Relaxed structures: Fm-3m NdSe(100) on Fm-3m Ag(100)

1 cell of NdSe(100) on 2 of Ag(100), with [01-1] along [001]; the film is strained by −3.1% and −3.1% in the plane and +0.8% along its normal. The learned potential PET-MAD placed the film on the substrate, for up to three pairs of terminations. DFT then relaxed up to 6 Å on each side of the interface, with the rest of the substrate held and the rest of the film rigid, and the same atoms of each slab alone.

The interface (12 Ag, 4 Nd and 4 Se atoms), relaxed in r2SCAN+rVV10:
20
Lattice="2.8869 2.8869 0 -2.8869 2.8869 0 0 0 36" pbc="T T F"
Ag 1.441 1.445 6.539
Ag 1.441 4.332 6.539
Ag -0.002 2.887 8.547
Ag 2.885 2.887 8.547
Ag -1.443 1.445 10.592
Ag 1.444 1.445 10.592
Ag 0 0.001 12.62
Ag 0 2.888 12.62
Ag -1.443 1.444 14.639
Ag 1.444 1.444 14.63
Ag 0.001 0 16.669
Ag 0 2.886 16.669
Nd 1.433 4.319 19.228
Se -1.454 4.318 19.986
Se 1.432 4.317 22.677
Nd -1.455 4.317 22.937
Se -1.455 4.317 25.801
Nd 1.432 4.317 25.843
Nd 1.43 1.435 28.731
Se 1.43 4.322 29.115

The strained slab of Fm-3m NdSe(100) alone (4 Nd and 4 Se atoms), relaxed in r2SCAN+rVV10:
8
Lattice="2.8869 2.8869 0 -2.8869 2.8869 0 0 0 23.04" pbc="T T F"
Se -1.462 4.306 6.83
Nd 1.425 4.306 7.336
Nd -1.461 4.304 9.978
Se 1.426 4.304 10.17
Se -1.46 4.301 13.02
Nd 1.427 4.301 13.063
Nd -1.462 4.306 15.95
Se 1.426 4.306 16.335
